Relaxed crystal structures

ZnAl2SiN4 (I-42m), relaxed in r2SCAN+rVV10:
{"group": "I-42m", "cell": {"a": 4.401, "c": 8.487}, "sites": [["Zn", "2a", 0, 0, 0], ["Al", "4d", 0, 0.5, 0.25], ["Si", "2b", 0, 0, 0.5], ["N", "8i", 0.2226, 0.2226, 0.3743]]}
